Relaxed surfaces of TcNb3 (P4/mmm)

Miller indices refer to the conventional cell with roughly a = 4.6 Å, c = 3.2 Å. A slab's termination, or an adsorbate's site, needn't be the most stable one. Unless it was free, the lattice is the bulk crystal's, which may come from another functional.

A (100) slab (6 Nb and 2 Tc atoms), relaxed in RPBE with the first 4 atoms held:
8
Lattice="3.2631 0 0 0 4.6028 0 0 0 21.6843" pbc="T T F"
Nb 0 2.301 6.156
Nb 1.632 0 6.256
Tc 0 0 8.441
Nb 1.632 2.301 8.441
Nb 1.632 0 10.772
Nb 0 2.301 10.763
Tc 0 0 12.891
Nb 1.632 2.301 13.03

A (100) slab with N added as an adsorbate (1 N, 12 Nb and 4 Tc atoms), relaxed in RPBE with the first 8 atoms held:
17
Lattice="3.2631 4.6028 0 -3.2631 4.6028 0 0 0 21.6843" pbc="T T F"
Nb -1.632 2.301 6.177
Nb 1.632 2.301 6.177
Tc 0 0 6.318
Tc 0 4.603 6.318
Nb 0 2.301 8.441
Nb -1.632 4.603 8.441
Nb 1.632 4.603 8.441
Nb 0 6.904 8.441
Tc 0 -0.001 10.736
Tc 0 4.603 10.734
Nb -1.631 2.301 10.786
Nb 1.631 2.301 10.786
Nb -1.566 4.602 12.985
Nb 1.566 4.602 12.985
Nb 0 2.171 13.117
Nb 0 7.032 13.119
N 0 9.202 14.052

A (100) slab with N added as an adsorbate (1 N, 12 Nb and 4 Tc atoms), relaxed in RPBE with the first 8 atoms held:
17
Lattice="3.2631 4.6028 0 -3.2631 4.6028 0 0 0 21.6843" pbc="T T F"
Nb -1.632 2.301 6.177
Nb 1.632 2.301 6.177
Tc 0 0 6.318
Tc 0 4.603 6.318
Nb 0 2.301 8.441
Nb -1.632 4.603 8.441
Nb 1.632 4.603 8.441
Nb 0 6.904 8.441
Nb -1.632 2.328 10.777
Tc 0.012 4.599 10.77
Tc 3.251 4.599 10.77
Nb -1.632 6.884 10.762
Nb 1.632 4.624 12.876
Nb 0.056 2.281 13.128
Nb -1.632 4.585 13.094
Nb -0.056 6.884 13.128
N -1.632 6.26 14.241

A (100) slab with N added as an adsorbate (1 N, 12 Nb and 4 Tc atoms), relaxed in RPBE with the first 8 atoms held:
17
Lattice="3.2631 4.6028 0 -3.2631 4.6028 0 0 0 21.6843" pbc="T T F"
Nb 0 2.301 6.156
Nb 0 6.904 6.156
Nb -1.632 4.603 6.256
Nb 1.632 4.603 6.256
Tc 0 0 8.441
Nb -1.632 2.301 8.441
Nb 1.632 2.301 8.441
Tc 0 4.603 8.441
Nb 1.632 4.602 10.706
Nb 0 2.301 10.788
Nb -1.632 4.602 10.783
Nb 0 6.904 10.788
Tc 0.313 4.601 12.957
Tc 2.95 4.601 12.957
Nb -1.632 2.446 13.073
Nb -1.632 6.756 13.072
N -1.632 4.601 13.268

A (111) slab (12 Nb and 4 Tc atoms), relaxed in RPBE:
16
Lattice="5.6422 0 0 1.8872 5.3172 0 0 0 21.6932" pbc="T T F"
Nb 1.872 1.322 7.4
Nb 4.674 1.354 7.455
Nb 2.84 3.952 7.455
Tc 5.644 3.986 7.558
Nb 0.015 0.011 9.684
Tc 3.736 2.638 9.674
Nb 6.578 2.66 9.685
Nb 4.707 5.31 9.685
Tc 1.887 1.332 12.02
Nb 4.687 1.311 12.009
Nb 2.803 3.978 12.009
Nb 5.608 3.96 12.009
Tc 7.508 5.302 14.136
Nb 2.783 0.019 14.239
Nb 0.948 2.616 14.239
Nb 3.751 2.649 14.293

A (111) slab with N added as an adsorbate (1 N, 12 Nb and 4 Tc atoms), relaxed in RPBE with the first 8 atoms held:
17
Lattice="5.6422 0 0 1.8872 5.3172 0 0 0 21.6932" pbc="T T F"
Nb 1.872 1.322 6.15
Nb 4.674 1.354 6.205
Nb 2.84 3.952 6.205
Tc 5.644 3.986 6.308
Nb 0.015 0.011 8.434
Tc 3.736 2.638 8.424
Nb 6.578 2.66 8.435
Nb 4.707 5.31 8.435
Tc 1.89 1.336 10.745
Nb 5.604 3.96 10.741
Nb 4.674 1.305 10.772
Nb 2.79 3.972 10.773
Tc 0.013 0.015 12.825
Nb 6.523 2.635 13.068
Nb 4.66 5.273 13.067
Nb 3.694 2.614 13.159
N 5.138 3.634 14.162

A (111) slab with N added as an adsorbate (1 N, 12 Nb and 4 Tc atoms), relaxed in RPBE with the first 8 atoms held:
17
Lattice="5.6422 0 0 1.8872 5.3172 0 0 0 21.6932" pbc="T T F"
Nb 1.872 1.322 6.15
Nb 4.674 1.354 6.205
Nb 2.84 3.952 6.205
Tc 5.644 3.986 6.308
Nb 0.015 0.011 8.434
Tc 3.736 2.638 8.424
Nb 6.578 2.66 8.435
Nb 4.707 5.31 8.435
Nb 5.611 3.962 10.738
Tc 1.889 1.334 10.764
Nb 4.7 1.311 10.766
Nb 2.808 3.99 10.765
Tc 7.471 5.276 12.829
Nb 2.812 0.062 13.081
Nb 0.999 2.63 13.082
Nb 3.822 2.699 13.16
N 2.394 1.69 14.189

A (111) slab with N added as an adsorbate (1 N, 12 Nb and 4 Tc atoms), relaxed in RPBE with the first 8 atoms held:
17
Lattice="5.6422 0 0 1.8872 5.3172 0 0 0 21.6932" pbc="T T F"
Nb 1.872 1.322 6.15
Nb 4.674 1.354 6.205
Nb 2.84 3.952 6.205
Tc 5.644 3.986 6.308
Nb 0.015 0.011 8.434
Tc 3.736 2.638 8.424
Nb 6.578 2.66 8.435
Nb 4.707 5.31 8.435
Tc 1.887 1.333 10.747
Nb 5.601 3.956 10.742
Nb 4.686 1.309 10.779
Nb 2.801 3.978 10.779
Nb 3.749 2.648 13.02
Tc 7.521 5.311 12.956
Nb 2.783 0.002 13.051
Nb 0.932 2.623 13.051
N 6.086 4.298 14.068
